Relaxed structures: CaMgCu2P2

Films of CaMgCu2P2 with (11-20) faces were cut to different thicknesses. Each has the bulk's composition, and bare surfaces. Indices refer to the conventional cell of the ordered crystal (P-3m1). The in-plane lattice was held at the bulk's, and all atoms relaxed.

CaMgCu2P2 (P-3m1), relaxed in r2SCAN:
{"group": "P-3m1", "cell": {"a": 3.963, "c": 7.361}, "sites": [["Ca", "1a", 0, 0, 0], ["Cu", "2d", "1/3", "2/3", 0.2858], ["Mg", "1b", 0, 0, 0.5], ["P", "2d", "1/3", "2/3", 0.737]]}

CaMgCu2P2 (P-3m1), relaxed in r2SCAN+D4:
{"group": "P-3m1", "cell": {"a": 3.953, "c": 7.304}, "sites": [["Ca", "1a", 0, 0, 0], ["Cu", "2d", "1/3", "2/3", 0.2865], ["Mg", "1b", 0, 0, 0.5], ["P", "2d", "1/3", "2/3", 0.7371]]}

The (11-20) surface of CaMgCu2P2 (P-3m1), 3.9 Å film, relaxed in r2SCAN:
12
Lattice="7.3582 0 0 0 6.8645 0 0 0 14.972" pbc="T T F"
Mg 3.679 3.432 6.147
P 2.103 1.365 6.495
P 5.255 5.499 6.495
Cu 4.565 0.858 6.593
Cu 2.794 6.007 6.593
Ca 0 3.432 7.091
Ca 0 0 7.881
Cu 2.794 2.575 8.379
Cu 4.565 4.29 8.379
P 5.255 2.067 8.477
P 2.103 4.798 8.477
Mg 3.679 0 8.824

The (11-20) surface of CaMgCu2P2 (P-3m1), 3.9 Å film, relaxed in PBEsol:
12
Lattice="7.2638 0 0 0 6.8311 0 0 0 14.972" pbc="T T F"
Mg 3.632 3.416 6.102
P 2.072 1.325 6.495
P 5.192 5.507 6.495
Cu 4.488 0.884 6.613
Cu 2.776 5.947 6.613
Ca 0 3.416 7.073
Ca 0 0 7.899
Cu 2.776 2.531 8.359
Cu 4.488 4.3 8.359
P 5.192 2.091 8.476
P 2.072 4.74 8.476
Mg 3.632 0 8.87

The (11-20) surface of CaMgCu2P2 (P-3m1), 3.9 Å film, relaxed in r2SCAN+D4:
12
Lattice="7.304 0 0 0 6.8469 0 0 0 14.972" pbc="T T F"
Mg 3.652 3.423 6.139
P 2.083 1.359 6.486
P 5.221 5.488 6.486
Cu 4.532 0.863 6.595
Cu 2.772 5.984 6.595
Ca 0 3.423 7.076
Ca 0 0 7.896
Cu 2.772 2.561 8.377
Cu 4.532 4.286 8.377
P 5.221 2.065 8.486
P 2.083 4.782 8.486
Mg 3.652 0 8.833

The (11-20) surface of CaMgCu2P2 (P-3m1), 5.9 Å film, relaxed in r2SCAN:
18
Lattice="7.3582 0 0 0 6.8645 0 0 0 16.9439" pbc="T T F"
P 2.167 1.328 6.347
P 5.192 5.536 6.347
Cu 4.608 0.913 6.459
Ca 0 3.432 6.511
Cu 2.75 5.952 6.459
Mg 3.679 3.432 6.751
Ca 0 0 8.472
Mg 3.679 0 8.472
Cu 1.987 2.238 8.472
P 5.504 2.236 8.472
P 1.854 4.629 8.472
Cu 5.371 4.626 8.472
Mg 3.679 3.432 10.192
Ca 0 3.432 10.433
Cu 4.608 0.913 10.485
Cu 2.75 5.952 10.485
P 2.167 1.328 10.597
P 5.192 5.536 10.597

The (11-20) surface of CaMgCu2P2 (P-3m1), 5.9 Å film, relaxed in PBEsol:
18
Lattice="7.2638 0 0 0 6.8311 0 0 0 16.9439" pbc="T T F"
P 2.133 1.298 6.355
P 5.131 5.533 6.355
Cu 4.57 0.936 6.48
Ca 0 3.416 6.519
Cu 2.694 5.895 6.48
Mg 3.632 3.416 6.727
Ca 0 0 8.472
Mg 3.632 0 8.472
Cu 1.965 2.222 8.472
P 5.443 2.234 8.472
P 1.821 4.597 8.472
Cu 5.299 4.61 8.472
Mg 3.632 3.416 10.217
Ca 0 3.416 10.425
Cu 4.57 0.936 10.464
Cu 2.694 5.895 10.464
P 2.133 1.298 10.589
P 5.131 5.533 10.589

The (11-20) surface of CaMgCu2P2 (P-3m1), 7.9 Å film, relaxed in r2SCAN:
24
Lattice="7.3582 0 0 0 6.8645 0 0 0 18.9159" pbc="T T F"
P 2.143 1.324 6.431
P 5.215 5.54 6.431
Ca 0 3.432 6.463
Cu 4.558 0.881 6.697
Cu 2.8 5.984 6.697
Mg 3.679 3.432 6.764
Ca 0 0 8.092
P 5.516 2.241 8.382
P 1.843 4.624 8.382
Cu 1.869 2.289 8.516
Cu 5.49 4.575 8.516
Mg 3.679 0 8.908
Mg 3.679 3.432 10.008
Cu 5.49 1.143 10.399
Cu 1.869 5.722 10.399
P 1.843 1.191 10.533
P 5.516 5.673 10.533
Ca 0 3.432 10.824
Mg 3.679 0 12.152
Cu 2.8 2.552 12.218
Cu 4.558 4.313 12.218
Ca 0 0 12.453
P 5.215 2.108 12.484
P 2.143 4.757 12.484

The (11-20) surface of CaMgCu2P2 (P-3m1), 7.9 Å film, relaxed in PBEsol:
24
Lattice="7.2638 0 0 0 6.8311 0 0 0 18.9159" pbc="T T F"
P 2.112 1.299 6.445
P 5.152 5.532 6.445
Ca 0 3.416 6.472
Cu 4.503 0.894 6.713
Cu 2.761 5.937 6.713
Mg 3.632 3.416 6.762
Ca 0 0 8.112
P 5.474 2.237 8.388
P 1.79 4.594 8.388
Cu 1.831 2.272 8.517
Cu 5.433 4.559 8.517
Mg 3.632 0 8.917
Mg 3.632 3.416 9.999
Cu 5.433 1.144 10.399
Cu 1.831 5.687 10.399
P 1.79 1.178 10.528
P 5.474 5.653 10.528
Ca 0 3.416 10.804
Mg 3.632 0 12.154
Cu 2.761 2.522 12.203
Cu 4.503 4.31 12.203
Ca 0 0 12.444
P 5.152 2.116 12.471
P 2.112 4.715 12.471
